Relaxed structures from a DFT study of an adlayer of SiH3 on Mo(110)

They can include metastable forms and reference structures, such as a clean host or a free molecule. Learned potentials proposed many of the starting structures, and made any amorphous part.

A slab (H3Mo64Si), relaxed in rev-vdW-DF2 with the first 32 atoms held:
68
Lattice="10.9074 0 0 -3.6358 10.2836 0 0 0 22.5" pbc="T T F"
Mo 0 0 6
Mo 2.727 0 6
Mo 5.454 0 6
Mo 8.181 0 6
Mo -0.909 2.571 6
Mo 1.818 2.571 6
Mo 4.545 2.571 6
Mo 7.272 2.571 6
Mo -1.818 5.142 6
Mo 0.909 5.142 6
Mo 3.636 5.142 6
Mo 6.363 5.142 6
Mo -2.727 7.713 6
Mo 0 7.713 6
Mo 2.727 7.713 6
Mo 5.454 7.713 6
Mo 0.909 1.285 8.226
Mo 3.636 1.285 8.226
Mo 6.363 1.285 8.226
Mo 9.089 1.285 8.226
Mo 0 3.856 8.226
Mo 2.727 3.856 8.226
Mo 5.454 3.856 8.226
Mo 8.181 3.856 8.226
Mo -0.909 6.427 8.226
Mo 1.818 6.427 8.226
Mo 4.545 6.427 8.226
Mo 7.272 6.427 8.226
Mo -1.818 8.998 8.226
Mo 0.909 8.998 8.226
Mo 3.636 8.998 8.226
Mo 6.363 8.998 8.226
Mo 2.754 0.022 10.432
Mo 6.353 5.116 10.44
Mo 0.018 0.01 10.465
Mo 1.815 2.574 10.469
Mo 4.55 2.576 10.466
Mo 7.275 2.568 10.459
Mo 9.996 2.573 10.459
Mo 0.903 5.148 10.467
Mo 3.631 5.144 10.471
Mo 9.082 5.15 10.467
Mo -2.732 7.726 10.454
Mo -0.002 7.715 10.466
Mo 2.728 7.717 10.459
Mo 5.462 7.701 10.473
Mo 1.821 10.282 10.457
Mo 4.553 10.281 10.467
Mo 0.901 1.291 12.603
Mo 3.622 1.276 12.593
Mo 6.358 1.281 12.594
Mo 9.073 1.32 12.62
Mo 2.734 3.846 12.604
Mo 8.196 3.826 12.609
Mo -0.01 3.877 12.604
Mo 5.447 3.851 12.592
Mo -0.889 6.424 12.639
Mo 1.798 6.43 12.607
Mo 4.521 6.428 12.588
Mo 7.283 6.379 12.634
Mo -1.785 9.004 12.602
Mo 0.919 8.985 12.613
Mo 3.611 9.001 12.62
Mo 6.286 9.056 12.675
H 7.15 6.491 14.484
Si 7.785 8.052 14.504
H 6.269 8.883 14.519
H 7.963 8.084 15.987

A slab (H6Mo64Si2), relaxed in rev-vdW-DF2 with the first 32 atoms held:
72
Lattice="10.9074 0 0 -3.6358 10.2836 0 0 0 22.5" pbc="T T F"
Mo 0 0 6
Mo 2.727 0 6
Mo 5.454 0 6
Mo 8.181 0 6
Mo -0.909 2.571 6
Mo 1.818 2.571 6
Mo 4.545 2.571 6
Mo 7.272 2.571 6
Mo -1.818 5.142 6
Mo 0.909 5.142 6
Mo 3.636 5.142 6
Mo 6.363 5.142 6
Mo -2.727 7.713 6
Mo 0 7.713 6
Mo 2.727 7.713 6
Mo 5.454 7.713 6
Mo 0.909 1.285 8.226
Mo 3.636 1.285 8.226
Mo 6.363 1.285 8.226
Mo 9.089 1.285 8.226
Mo 0 3.856 8.226
Mo 2.727 3.856 8.226
Mo 5.454 3.856 8.226
Mo 8.181 3.856 8.226
Mo -0.909 6.427 8.226
Mo 1.818 6.427 8.226
Mo 4.545 6.427 8.226
Mo 7.272 6.427 8.226
Mo -1.818 8.998 8.226
Mo 0.909 8.998 8.226
Mo 3.636 8.998 8.226
Mo 6.363 8.998 8.226
Mo 0.009 0.026 10.438
Mo 4.525 2.548 10.441
Mo 3.63 5.112 10.442
Mo 8.19 0 10.47
Mo 1.814 2.575 10.464
Mo 7.259 2.583 10.462
Mo 9.99 2.587 10.455
Mo 0.91 5.143 10.461
Mo 6.368 5.148 10.464
Mo -1.819 5.167 10.456
Mo -2.719 7.749 10.458
Mo 0.005 7.714 10.463
Mo 2.738 7.709 10.474
Mo 5.475 7.712 10.463
Mo -0.903 10.281 10.473
Mo 1.828 10.282 10.471
Mo 0.915 1.252 12.589
Mo 3.616 1.279 12.598
Mo 6.347 1.285 12.588
Mo 9.081 1.285 12.623
Mo 0.022 3.845 12.607
Mo 2.697 3.848 12.604
Mo 5.405 3.85 12.64
Mo -0.877 6.414 12.613
Mo 1.802 6.436 12.614
Mo 4.469 6.425 12.645
Mo -1.812 8.976 12.607
Mo 0.928 8.995 12.62
Mo 8.255 3.787 12.685
Mo 7.323 6.394 12.675
Mo 3.603 9.033 12.658
Mo 6.375 9.007 12.656
H 5.134 9.967 13.753
H 8.131 3.559 14.515
H 5.487 3.867 14.502
H 4.37 6.637 14.488
Si 5.884 7.415 14.522
Si 6.9 4.774 14.575
H 5.843 7.57 16.01
H 6.881 4.816 16.07

A slab (H6Mo64Si2), relaxed in rev-vdW-DF2 with the first 32 atoms held:
72
Lattice="10.9074 0 0 -3.6358 10.2836 0 0 0 22.5" pbc="T T F"
Mo 0 0 6
Mo 2.727 0 6
Mo 5.454 0 6
Mo 8.181 0 6
Mo -0.909 2.571 6
Mo 1.818 2.571 6
Mo 4.545 2.571 6
Mo 7.272 2.571 6
Mo -1.818 5.142 6
Mo 0.909 5.142 6
Mo 3.636 5.142 6
Mo 6.363 5.142 6
Mo -2.727 7.713 6
Mo 0 7.713 6
Mo 2.727 7.713 6
Mo 5.454 7.713 6
Mo 0.909 1.285 8.226
Mo 3.636 1.285 8.226
Mo 6.363 1.285 8.226
Mo 9.089 1.285 8.226
Mo 0 3.856 8.226
Mo 2.727 3.856 8.226
Mo 5.454 3.856 8.226
Mo 8.181 3.856 8.226
Mo -0.909 6.427 8.226
Mo 1.818 6.427 8.226
Mo 4.545 6.427 8.226
Mo 7.272 6.427 8.226
Mo -1.818 8.998 8.226
Mo 0.909 8.998 8.226
Mo 3.636 8.998 8.226
Mo 6.363 8.998 8.226
Mo 2.725 0.027 10.428
Mo 4.567 2.593 10.45
Mo 6.34 5.12 10.45
Mo 8.183 7.685 10.428
Mo 5.449 0.004 10.474
Mo 8.183 0.001 10.46
Mo -0.9 2.57 10.465
Mo 1.831 2.567 10.469
Mo 7.279 2.568 10.465
Mo 0.9 5.143 10.465
Mo 3.628 5.144 10.465
Mo 9.076 5.146 10.469
Mo -0.002 7.732 10.467
Mo 2.724 7.712 10.46
Mo 5.459 7.709 10.474
Mo 7.274 10.264 10.467
Mo 3.673 1.278 12.635
Mo 6.388 1.274 12.614
Mo 9.06 1.277 12.625
Mo 8.194 3.847 12.592
Mo 0 3.856 12.636
Mo 2.713 3.865 12.592
Mo 5.454 3.856 12.583
Mo 1.848 6.436 12.625
Mo 4.519 6.439 12.614
Mo 7.234 6.434 12.635
Mo -1.818 8.998 12.623
Mo 0.945 8.973 12.619
Mo 3.636 8.998 12.613
Mo 6.327 9.024 12.619
Mo 0.823 1.349 12.682
Mo -0.823 6.363 12.682
Si 2.27 0.245 14.513
H 0.982 1.393 14.53
H 3.535 1.368 14.483
H -0.983 6.32 14.531
H 7.372 6.345 14.483
Si -2.27 7.468 14.513
H 2.322 0.083 15.998
H -2.323 7.63 15.998

A slab (H6Mo64Si2), relaxed in rev-vdW-DF2 with the first 32 atoms held:
72
Lattice="10.9074 0 0 -3.6358 10.2836 0 0 0 22.5" pbc="T T F"
Mo 0 0 6
Mo 2.727 0 6
Mo 5.454 0 6
Mo 8.181 0 6
Mo -0.909 2.571 6
Mo 1.818 2.571 6
Mo 4.545 2.571 6
Mo 7.272 2.571 6
Mo -1.818 5.142 6
Mo 0.909 5.142 6
Mo 3.636 5.142 6
Mo 6.363 5.142 6
Mo -2.727 7.713 6
Mo 0 7.713 6
Mo 2.727 7.713 6
Mo 5.454 7.713 6
Mo 0.909 1.285 8.226
Mo 3.636 1.285 8.226
Mo 6.363 1.285 8.226
Mo 9.089 1.285 8.226
Mo 0 3.856 8.226
Mo 2.727 3.856 8.226
Mo 5.454 3.856 8.226
Mo 8.181 3.856 8.226
Mo -0.909 6.427 8.226
Mo 1.818 6.427 8.226
Mo 4.545 6.427 8.226
Mo 7.272 6.427 8.226
Mo -1.818 8.998 8.226
Mo 0.909 8.998 8.226
Mo 3.636 8.998 8.226
Mo 6.363 8.998 8.226
Mo 1.814 2.553 10.43
Mo 3.651 5.151 10.429
Mo 5.463 7.743 10.447
Mo 7.247 10.266 10.447
Mo 5.45 0.006 10.463
Mo 8.172 0.006 10.454
Mo -0.903 2.567 10.464
Mo 4.53 2.582 10.464
Mo 7.265 2.573 10.463
Mo -1.814 5.135 10.462
Mo 0.916 5.137 10.475
Mo 6.363 5.159 10.473
Mo -2.719 7.707 10.478
Mo 0.008 7.711 10.462
Mo 2.732 7.708 10.464
Mo -0.925 10.277 10.473
Mo 0.872 1.283 12.631
Mo 6.408 1.253 12.638
Mo 9.063 1.299 12.607
Mo -0.037 3.887 12.64
Mo 2.702 3.874 12.64
Mo 8.224 3.852 12.625
Mo -0.888 6.413 12.618
Mo 7.286 6.424 12.594
Mo 1.776 6.451 12.639
Mo 4.535 6.463 12.63
Mo -1.81 8.986 12.594
Mo 0.928 8.959 12.624
Mo 3.614 9.019 12.608
Mo 6.361 8.999 12.581
Mo 3.714 1.223 12.654
Mo 5.538 3.804 12.655
H 1.027 1.133 14.468
H 3.581 1.227 14.51
Si 2.247 2.314 14.511
H 5.488 3.93 14.512
Si 4.019 4.825 14.511
H 4.728 6.369 14.467
H 2.2 2.447 16
H 3.876 4.829 16

A slab (H6Mo64Si2), relaxed in rev-vdW-DF2 with the first 32 atoms held:
72
Lattice="10.9074 0 0 -3.6358 10.2836 0 0 0 22.5" pbc="T T F"
Mo 0 0 6
Mo 2.727 0 6
Mo 5.454 0 6
Mo 8.181 0 6
Mo -0.909 2.571 6
Mo 1.818 2.571 6
Mo 4.545 2.571 6
Mo 7.272 2.571 6
Mo -1.818 5.142 6
Mo 0.909 5.142 6
Mo 3.636 5.142 6
Mo 6.363 5.142 6
Mo -2.727 7.713 6
Mo 0 7.713 6
Mo 2.727 7.713 6
Mo 5.454 7.713 6
Mo 0.909 1.285 8.226
Mo 3.636 1.285 8.226
Mo 6.363 1.285 8.226
Mo 9.089 1.285 8.226
Mo 0 3.856 8.226
Mo 2.727 3.856 8.226
Mo 5.454 3.856 8.226
Mo 8.181 3.856 8.226
Mo -0.909 6.427 8.226
Mo 1.818 6.427 8.226
Mo 4.545 6.427 8.226
Mo 7.272 6.427 8.226
Mo -1.818 8.998 8.226
Mo 0.909 8.998 8.226
Mo 3.636 8.998 8.226
Mo 6.363 8.998 8.226
Mo 2.74 0.033 10.431
Mo -0.882 2.594 10.431
Mo 6.34 5.127 10.438
Mo 2.721 7.686 10.438
Mo 0.001 0.002 10.47
Mo 8.183 0.01 10.457
Mo 1.818 2.571 10.454
Mo 4.556 2.572 10.472
Mo 7.293 2.579 10.473
Mo 3.635 5.14 10.454
Mo 9.073 5.149 10.48
Mo 0.906 5.153 10.472
Mo -2.718 7.718 10.457
Mo 0 7.735 10.473
Mo 5.456 7.716 10.471
Mo 1.831 10.271 10.48
Mo 0.903 1.277 12.63
Mo 3.606 1.276 12.61
Mo 9.128 1.277 12.608
Mo 0 3.825 12.61
Mo 2.717 3.843 12.593
Mo 8.178 3.844 12.595
Mo 5.428 3.875 12.614
Mo 1.845 6.409 12.614
Mo 4.525 6.399 12.617
Mo 7.213 6.432 12.639
Mo 3.66 8.944 12.639
Mo -1.839 9.032 12.608
Mo 0.898 8.992 12.595
Mo 6.288 1.342 12.683
Mo -0.831 6.376 12.683
Mo 6.373 9.014 12.682
Si 7.793 0.331 14.511
H 6.27 1.167 14.526
H -0.988 6.301 14.526
H 7.375 6.321 14.485
Si -2.285 7.458 14.511
H 3.5 9.059 14.485
H 7.956 0.355 15.997
H -2.316 7.62 15.997

A slab (H9Mo64Si3), relaxed in rev-vdW-DF2 with the first 32 atoms held:
76
Lattice="10.9074 0 0 -3.6358 10.2836 0 0 0 22.5" pbc="T T F"
Mo 0 0 6
Mo 2.727 0 6
Mo 5.454 0 6
Mo 8.181 0 6
Mo -0.909 2.571 6
Mo 1.818 2.571 6
Mo 4.545 2.571 6
Mo 7.272 2.571 6
Mo -1.818 5.142 6
Mo 0.909 5.142 6
Mo 3.636 5.142 6
Mo 6.363 5.142 6
Mo -2.727 7.713 6
Mo 0 7.713 6
Mo 2.727 7.713 6
Mo 5.454 7.713 6
Mo 0.909 1.285 8.226
Mo 3.636 1.285 8.226
Mo 6.363 1.285 8.226
Mo 9.089 1.285 8.226
Mo 0 3.856 8.226
Mo 2.727 3.856 8.226
Mo 5.454 3.856 8.226
Mo 8.181 3.856 8.226
Mo -0.909 6.427 8.226
Mo 1.818 6.427 8.226
Mo 4.545 6.427 8.226
Mo 7.272 6.427 8.226
Mo -1.818 8.998 8.226
Mo 0.909 8.998 8.226
Mo 3.636 8.998 8.226
Mo 6.363 8.998 8.226
Mo 2.729 0.026 10.429
Mo -0.879 2.588 10.439
Mo 6.339 5.126 10.448
Mo 2.716 7.687 10.44
Mo 8.179 7.692 10.431
Mo 8.182 0.014 10.451
Mo 1.832 2.566 10.465
Mo 4.573 2.585 10.455
Mo 7.292 2.58 10.467
Mo 0.903 5.148 10.472
Mo 3.631 5.138 10.461
Mo 9.073 5.147 10.478
Mo -0.005 7.734 10.476
Mo 5.45 7.716 10.476
Mo -3.631 10.268 10.468
Mo 1.822 10.276 10.486
Mo 9.089 1.276 12.628
Mo -0.012 3.845 12.629
Mo 2.704 3.848 12.595
Mo 5.43 3.88 12.609
Mo 8.181 3.852 12.599
Mo 1.838 6.415 12.614
Mo 4.526 6.4 12.623
Mo 7.225 6.446 12.635
Mo 3.647 8.949 12.647
Mo -1.832 9.001 12.631
Mo 0.921 8.974 12.612
Mo 0.823 1.337 12.688
Mo 3.645 1.278 12.66
Mo 6.313 1.349 12.685
Mo -0.824 6.363 12.69
Mo 6.341 9.015 12.654
Si 2.244 0.218 14.539
Si 7.765 0.313 14.533
H 6.269 1.179 14.53
H 0.945 1.34 14.546
H 3.444 1.395 14.5
H -0.976 6.318 14.538
H 7.378 6.322 14.478
Si -2.281 7.464 14.519
H 3.448 9.052 14.489
H 2.3 0.052 16.024
H 7.926 0.331 16.02
H -2.335 7.612 16.006

A slab (H9Mo64Si3), relaxed in rev-vdW-DF2 with the first 32 atoms held:
76
Lattice="10.9074 0 0 -3.6358 10.2836 0 0 0 22.5" pbc="T T F"
Mo 0 0 6
Mo 2.727 0 6
Mo 5.454 0 6
Mo 8.181 0 6
Mo -0.909 2.571 6
Mo 1.818 2.571 6
Mo 4.545 2.571 6
Mo 7.272 2.571 6
Mo -1.818 5.142 6
Mo 0.909 5.142 6
Mo 3.636 5.142 6
Mo 6.363 5.142 6
Mo -2.727 7.713 6
Mo 0 7.713 6
Mo 2.727 7.713 6
Mo 5.454 7.713 6
Mo 0.909 1.285 8.226
Mo 3.636 1.285 8.226
Mo 6.363 1.285 8.226
Mo 9.089 1.285 8.226
Mo 0 3.856 8.226
Mo 2.727 3.856 8.226
Mo 5.454 3.856 8.226
Mo 8.181 3.856 8.226
Mo -0.909 6.427 8.226
Mo 1.818 6.427 8.226
Mo 4.545 6.427 8.226
Mo 7.272 6.427 8.226
Mo -1.818 8.998 8.226
Mo 0.909 8.998 8.226
Mo 3.636 8.998 8.226
Mo 6.363 8.998 8.226
Mo 5.45 0.021 10.43
Mo 4.544 2.549 10.441
Mo 7.271 2.593 10.45
Mo 9.074 5.144 10.443
Mo -2.707 7.735 10.44
Mo 0.004 7.686 10.431
Mo 0.002 0.003 10.458
Mo 8.177 0.007 10.47
Mo -0.912 2.578 10.476
Mo 1.825 2.571 10.466
Mo 0.896 5.144 10.47
Mo 3.639 5.137 10.47
Mo 6.374 5.144 10.451
Mo 2.73 7.729 10.468
Mo 5.456 7.713 10.462
Mo -0.906 10.266 10.467
Mo 0.886 1.273 12.621
Mo 6.395 1.255 12.618
Mo 9.121 1.262 12.634
Mo 0.038 3.846 12.618
Mo 2.704 3.852 12.639
Mo 5.409 3.865 12.625
Mo -0.936 6.429 12.64
Mo 4.563 6.452 12.649
Mo 7.25 6.467 12.617
Mo -1.862 9.009 12.613
Mo 0.91 8.991 12.624
Mo 3.672 8.963 12.622
Mo 6.35 9.008 12.622
Mo 3.559 1.34 12.676
Mo 8.239 3.809 12.654
Mo 1.912 6.367 12.683
Si 4.994 0.237 14.517
H 6.316 1.267 14.481
H 3.719 1.391 14.528
H 8.112 3.732 14.509
H 5.505 3.849 14.492
Si 6.823 4.875 14.513
H -0.756 6.309 14.486
H 1.755 6.332 14.536
Si 0.464 7.468 14.522
H 5.039 0.066 16.001
H 6.811 5.065 15.997
H 0.411 7.636 16.006

A slab (H9Mo64Si3), relaxed in rev-vdW-DF2 with the first 32 atoms held:
76
Lattice="10.9074 0 0 -3.6358 10.2836 0 0 0 22.5" pbc="T T F"
Mo 0 0 6
Mo 2.727 0 6
Mo 5.454 0 6
Mo 8.181 0 6
Mo -0.909 2.571 6
Mo 1.818 2.571 6
Mo 4.545 2.571 6
Mo 7.272 2.571 6
Mo -1.818 5.142 6
Mo 0.909 5.142 6
Mo 3.636 5.142 6
Mo 6.363 5.142 6
Mo -2.727 7.713 6
Mo 0 7.713 6
Mo 2.727 7.713 6
Mo 5.454 7.713 6
Mo 0.909 1.285 8.226
Mo 3.636 1.285 8.226
Mo 6.363 1.285 8.226
Mo 9.089 1.285 8.226
Mo 0 3.856 8.226
Mo 2.727 3.856 8.226
Mo 5.454 3.856 8.226
Mo 8.181 3.856 8.226
Mo -0.909 6.427 8.226
Mo 1.818 6.427 8.226
Mo 4.545 6.427 8.226
Mo 7.272 6.427 8.226
Mo -1.818 8.998 8.226
Mo 0.909 8.998 8.226
Mo 3.636 8.998 8.226
Mo 6.363 8.998 8.226
Mo 0.019 0.018 10.44
Mo 5.468 0.027 10.434
Mo 4.525 2.553 10.442
Mo 9.066 5.147 10.436
Mo 5.471 7.699 10.447
Mo 1.818 2.572 10.461
Mo 7.261 2.578 10.468
Mo 9.994 2.576 10.477
Mo 0.896 5.144 10.475
Mo 3.628 5.122 10.454
Mo 6.367 5.144 10.465
Mo -2.716 7.739 10.459
Mo 0.013 7.714 10.451
Mo 2.741 7.733 10.477
Mo -0.9 10.282 10.477
Mo 4.557 10.282 10.468
Mo 0.926 1.263 12.593
Mo 3.613 1.283 12.608
Mo 6.365 1.255 12.579
Mo 9.09 1.282 12.63
Mo 0.052 3.834 12.612
Mo 2.714 3.838 12.628
Mo 5.407 3.841 12.643
Mo -0.933 6.41 12.645
Mo -1.811 8.994 12.637
Mo 0.908 9.018 12.616
Mo 3.6 9.015 12.615
Mo 6.375 9.023 12.641
Mo 8.261 3.775 12.671
Mo 1.875 6.368 12.686
Mo 4.529 6.449 12.679
Mo 7.285 6.388 12.695
H 5.905 9.248 14.41
H 8.155 3.556 14.513
H 5.506 3.806 14.502
H -0.781 6.313 14.492
H 1.696 6.304 14.528
H 4.375 6.809 14.502
Si 0.431 7.479 14.526
Si 6.904 4.738 14.564
Si 5.933 7.497 14.561
H 0.405 7.63 16.015
H 6.872 4.835 16.057
H 5.943 7.545 16.054

A slab (H9Mo64Si3), relaxed in rev-vdW-DF2 with the first 32 atoms held:
76
Lattice="10.9074 0 0 -3.6358 10.2836 0 0 0 22.5" pbc="T T F"
Mo 0 0 6
Mo 2.727 0 6
Mo 5.454 0 6
Mo 8.181 0 6
Mo -0.909 2.571 6
Mo 1.818 2.571 6
Mo 4.545 2.571 6
Mo 7.272 2.571 6
Mo -1.818 5.142 6
Mo 0.909 5.142 6
Mo 3.636 5.142 6
Mo 6.363 5.142 6
Mo -2.727 7.713 6
Mo 0 7.713 6
Mo 2.727 7.713 6
Mo 5.454 7.713 6
Mo 0.909 1.285 8.226
Mo 3.636 1.285 8.226
Mo 6.363 1.285 8.226
Mo 9.089 1.285 8.226
Mo 0 3.856 8.226
Mo 2.727 3.856 8.226
Mo 5.454 3.856 8.226
Mo 8.181 3.856 8.226
Mo -0.909 6.427 8.226
Mo 1.818 6.427 8.226
Mo 4.545 6.427 8.226
Mo 7.272 6.427 8.226
Mo -1.818 8.998 8.226
Mo 0.909 8.998 8.226
Mo 3.636 8.998 8.226
Mo 6.363 8.998 8.226
Mo 0.025 0.011 10.439
Mo 4.538 2.582 10.409
Mo 3.632 5.115 10.441
Mo 5.469 7.698 10.444
Mo 8.159 7.726 10.426
Mo 2.747 0.002 10.458
Mo 5.459 0.019 10.46
Mo 1.818 2.57 10.469
Mo 7.261 2.576 10.473
Mo 9.998 2.567 10.475
Mo 0.914 5.145 10.461
Mo 6.37 5.147 10.473
Mo -1.818 5.169 10.47
Mo -0.013 7.718 10.475
Mo 2.733 7.717 10.485
Mo 4.554 10.281 10.461
Mo 0.909 1.29 12.636
Mo 3.617 1.289 12.593
Mo 6.379 1.258 12.598
Mo 9.111 1.28 12.625
Mo 0.047 3.835 12.616
Mo 5.396 3.843 12.624
Mo 2.698 3.85 12.626
Mo -0.885 6.406 12.611
Mo 1.814 6.409 12.619
Mo -1.84 8.974 12.62
Mo 3.615 9.025 12.615
Mo 6.336 9.015 12.638
Mo 8.271 3.771 12.691
Mo 4.492 6.445 12.667
Mo 7.3 6.384 12.683
Mo 0.979 8.958 12.711
H 5.979 9.205 14.434
H 8.11 3.537 14.523
H 5.493 3.792 14.483
H 4.336 6.754 14.49
Si 5.91 7.465 14.546
H -1.718 8.895 14.476
H 0.796 8.88 14.549
Si -0.495 10.045 14.522
Si 6.88 4.739 14.556
H 6.836 4.826 16.05
H 5.896 7.499 16.04
H -0.538 10.198 16.011

A slab (H12Mo64Si4), relaxed in rev-vdW-DF2 with the first 32 atoms held:
80
Lattice="10.9074 0 0 -3.6358 10.2836 0 0 0 22.5" pbc="T T F"
Mo 0 0 6
Mo 2.727 0 6
Mo 5.454 0 6
Mo 8.181 0 6
Mo -0.909 2.571 6
Mo 1.818 2.571 6
Mo 4.545 2.571 6
Mo 7.272 2.571 6
Mo -1.818 5.142 6
Mo 0.909 5.142 6
Mo 3.636 5.142 6
Mo 6.363 5.142 6
Mo -2.727 7.713 6
Mo 0 7.713 6
Mo 2.727 7.713 6
Mo 5.454 7.713 6
Mo 0.909 1.285 8.226
Mo 3.636 1.285 8.226
Mo 6.363 1.285 8.226
Mo 9.089 1.285 8.226
Mo 0 3.856 8.226
Mo 2.727 3.856 8.226
Mo 5.454 3.856 8.226
Mo 8.181 3.856 8.226
Mo -0.909 6.427 8.226
Mo 1.818 6.427 8.226
Mo 4.545 6.427 8.226
Mo 7.272 6.427 8.226
Mo -1.818 8.998 8.226
Mo 0.909 8.998 8.226
Mo 3.636 8.998 8.226
Mo 6.363 8.998 8.226
Mo 2.742 0.012 10.433
Mo 8.196 0.012 10.433
Mo 0.891 5.116 10.446
Mo 6.345 5.116 10.446
Mo 2.706 7.706 10.428
Mo 8.16 7.706 10.428
Mo -0.879 2.584 10.451
Mo 1.838 2.572 10.469
Mo 4.575 2.584 10.451
Mo 7.291 2.572 10.469
Mo 3.624 5.149 10.478
Mo 9.078 5.149 10.478
Mo -0.005 7.701 10.489
Mo 5.449 7.701 10.489
Mo -3.633 10.276 10.475
Mo 1.821 10.276 10.475
Mo -0.008 3.874 12.599
Mo 2.724 3.856 12.603
Mo 5.445 3.874 12.599
Mo 8.178 3.856 12.603
Mo -0.89 6.405 12.631
Mo 1.805 6.406 12.64
Mo 4.563 6.405 12.631
Mo 7.259 6.406 12.64
Mo -1.824 8.983 12.631
Mo 3.63 8.983 12.631
Mo 0.862 1.343 12.681
Mo 3.645 1.31 12.655
Mo 6.315 1.343 12.681
Mo 9.099 1.31 12.655
Mo 0.852 9.037 12.73
Mo 6.306 9.037 12.73
Si 2.338 0.194 14.528
Si 7.791 0.194 14.528
H 1.016 1.284 14.542
H 6.47 1.284 14.542
H 3.484 1.444 14.488
H 8.938 1.444 14.488
H 1.664 6.443 14.482
H 7.118 6.443 14.482
Si 2.455 7.949 14.536
Si 7.909 7.948 14.536
H 1.011 8.873 14.574
H 6.465 8.873 14.574
H 2.413 0.034 16.013
H 7.867 0.034 16.013
H 2.623 7.918 16.022
H 8.077 7.918 16.022

A slab (H12Mo64Si4), relaxed in rev-vdW-DF2 with the first 32 atoms held:
80
Lattice="10.9074 0 0 -3.6358 10.2836 0 0 0 22.5" pbc="T T F"
Mo 0 0 6
Mo 2.727 0 6
Mo 5.454 0 6
Mo 8.181 0 6
Mo -0.909 2.571 6
Mo 1.818 2.571 6
Mo 4.545 2.571 6
Mo 7.272 2.571 6
Mo -1.818 5.142 6
Mo 0.909 5.142 6
Mo 3.636 5.142 6
Mo 6.363 5.142 6
Mo -2.727 7.713 6
Mo 0 7.713 6
Mo 2.727 7.713 6
Mo 5.454 7.713 6
Mo 0.909 1.285 8.226
Mo 3.636 1.285 8.226
Mo 6.363 1.285 8.226
Mo 9.089 1.285 8.226
Mo 0 3.856 8.226
Mo 2.727 3.856 8.226
Mo 5.454 3.856 8.226
Mo 8.181 3.856 8.226
Mo -0.909 6.427 8.226
Mo 1.818 6.427 8.226
Mo 4.545 6.427 8.226
Mo 7.272 6.427 8.226
Mo -1.818 8.998 8.226
Mo 0.909 8.998 8.226
Mo 3.636 8.998 8.226
Mo 6.363 8.998 8.226
Mo 2.727 0.038 10.447
Mo -0.895 2.589 10.434
Mo 8.179 7.689 10.422
Mo 4.532 10.272 10.428
Mo 1.818 2.586 10.465
Mo 4.58 2.581 10.451
Mo 7.29 2.552 10.466
Mo -1.818 5.145 10.473
Mo 3.639 5.139 10.461
Mo 6.357 5.117 10.452
Mo 0.919 5.172 10.452
Mo -0.008 7.741 10.473
Mo 2.714 7.689 10.451
Mo 5.455 7.712 10.475
Mo 1.822 10.268 10.491
Mo 7.272 10.276 10.477
Mo 3.6 1.306 12.636
Mo 9.104 1.262 12.623
Mo 2.74 3.849 12.617
Mo 5.411 3.865 12.622
Mo 1.836 6.431 12.605
Mo 4.535 6.403 12.626
Mo -1.859 8.974 12.62
Mo 0.925 8.954 12.643
Mo 3.667 8.958 12.645
Mo 0.863 1.313 12.749
Mo 6.323 1.351 12.712
Mo 0.035 3.86 12.656
Mo 8.107 3.892 12.662
Mo -0.831 6.398 12.663
Mo 7.228 6.447 12.652
Mo 6.362 8.995 12.65
H 4.895 0.42 13.685
Si 2.331 0.186 14.505
Si 7.907 0.261 14.532
Si 9.596 2.774 14.526
H 8.273 3.837 14.531
H -0.068 3.907 14.501
H -0.959 6.383 14.524
H 7.361 6.384 14.503
Si -2.272 7.482 14.537
H 3.439 9.061 14.479
H 0.901 1.141 14.586
H 6.533 1.279 14.562
H 2.537 0.124 15.986
H 8.089 0.226 16.016
H 9.655 2.598 16.01
H -2.316 7.626 16.025

A slab (H12Mo64Si4), relaxed in rev-vdW-DF2 with the first 32 atoms held:
80
Lattice="10.9074 0 0 -3.6358 10.2836 0 0 0 22.5" pbc="T T F"
Mo 0 0 6
Mo 2.727 0 6
Mo 5.454 0 6
Mo 8.181 0 6
Mo -0.909 2.571 6
Mo 1.818 2.571 6
Mo 4.545 2.571 6
Mo 7.272 2.571 6
Mo -1.818 5.142 6
Mo 0.909 5.142 6
Mo 3.636 5.142 6
Mo 6.363 5.142 6
Mo -2.727 7.713 6
Mo 0 7.713 6
Mo 2.727 7.713 6
Mo 5.454 7.713 6
Mo 0.909 1.285 8.226
Mo 3.636 1.285 8.226
Mo 6.363 1.285 8.226
Mo 9.089 1.285 8.226
Mo 0 3.856 8.226
Mo 2.727 3.856 8.226
Mo 5.454 3.856 8.226
Mo 8.181 3.856 8.226
Mo -0.909 6.427 8.226
Mo 1.818 6.427 8.226
Mo 4.545 6.427 8.226
Mo 7.272 6.427 8.226
Mo -1.818 8.998 8.226
Mo 0.909 8.998 8.226
Mo 3.636 8.998 8.226
Mo 6.363 8.998 8.226
Mo 0.018 0.023 10.443
Mo 9.98 2.549 10.443
Mo 0.906 5.126 10.438
Mo 5.457 7.729 10.438
Mo 5.476 0.006 10.474
Mo 8.212 0.013 10.457
Mo 1.787 2.558 10.457
Mo 4.523 2.565 10.474
Mo 7.262 2.579 10.473
Mo 3.622 5.131 10.451
Mo 9.082 5.127 10.475
Mo 6.345 5.154 10.461
Mo -2.72 7.728 10.475
Mo 0.018 7.701 10.461
Mo 2.741 7.724 10.451
Mo -0.898 10.276 10.473
Mo 0.923 1.274 12.59
Mo 3.64 1.302 12.617
Mo 6.36 1.27 12.618
Mo 9.075 1.299 12.59
Mo -0.013 3.828 12.634
Mo 8.196 3.839 12.623
Mo -1.831 9.015 12.624
Mo 6.377 9.028 12.635
Mo 2.723 3.83 12.678
Mo 5.536 3.807 12.673
Mo 1.816 6.423 12.677
Mo 4.547 6.434 12.677
Mo 7.324 6.375 12.681
Mo -0.962 6.481 12.681
Mo 0.827 9.048 12.674
Mo 3.641 9.025 12.678
H 2.999 3.544 14.477
H 5.443 3.822 14.548
H -0.161 3.883 14.483
Si 4.107 4.864 14.545
Si 0.503 5.438 14.541
H -0.93 6.346 14.549
H 7.292 6.507 14.549
Si 5.86 7.417 14.541
Si 2.257 7.992 14.545
H 0.92 9.031 14.549
H 6.526 8.97 14.483
H 3.364 9.313 14.475
H 3.989 5.015 16.028
H 0.691 5.413 16.025
H 5.668 7.445 16.025
H 2.373 7.837 16.028
